Relaxed structures from a DFT study of the aqueous oxidation of the Ge-Ge bond of GeH(GeH3)(SiH3)-GeH3 (a cluster model of SiGe) by H2O2; 3 further explicit waters, one-step oxidation

They can include metastable forms and fragments. Learned potentials proposed many of the starting structures.

The reactants' complex (3 Ge, 18 H, 5 O and 1 Si atoms, singlet), relaxed in B3LYP-D4 in a continuum of water:
27
pbc="F F F"
Si -3.119 1.217 1.618
Ge -1.027 0.782 0.547
Ge -1.055 1.656 -1.731
Ge 0.794 1.792 1.82
O 2.31 -0.494 -2.376
O 2.483 0.086 -1.073
O 0.44 -3.463 0.1
O 0.148 -2.03 -2.201
O 2.254 -1.677 1.093
H -3.344 2.684 1.696
H -3.14 0.668 3
H -4.248 0.613 0.86
H -0.805 -0.745 0.491
H -1.835 2.985 -1.795
H 0.382 1.924 -2.23
H -1.718 0.652 -2.699
H 0.343 3.13 2.445
H 1.248 0.854 2.96
H 2.012 2.073 0.916
H 1.916 0.88 -1.092
H 1.489 -1.064 -2.272
H 1.067 -2.842 0.549
H -0.364 -3.443 0.641
H 0.183 -2.565 -1.366
H -0.644 -1.477 -2.115
H 2.3 -1.025 0.358
H 1.93 -1.17 1.854

The products' complex (3 Ge, 18 H, 5 O and 1 Si atoms, singlet), relaxed in B3LYP-D4 in a continuum of water:
27
pbc="F F F"
Si -3.039 -0.309 -0.07
Ge -1.104 -0.27 1.35
Ge -0.109 1.928 1.735
Ge 0.38 -3.1 0.905
O -0.135 -0.998 -2.241
O 0.174 -1.322 0.529
O 2.615 -0.209 0.077
O -0.172 1.804 -2.338
O 2.316 2.154 -1.246
H -4.226 0.107 0.723
H -2.872 0.632 -1.205
H -3.262 -1.68 -0.595
H -1.389 -0.993 2.691
H -0.832 2.584 2.929
H -0.285 2.827 0.498
H 1.388 1.793 2.064
H 1.455 -3.568 -0.085
H -0.981 -3.777 0.674
H 0.831 -3.206 2.371
H 0.004 -1.148 -1.281
H 1.719 -0.594 0.252
H 3.045 -0.844 -0.515
H 2.444 1.308 -0.744
H -0.17 -0.019 -2.321
H -0.81 2.067 -1.657
H 0.713 1.987 -1.932
H 2.302 2.845 -0.567
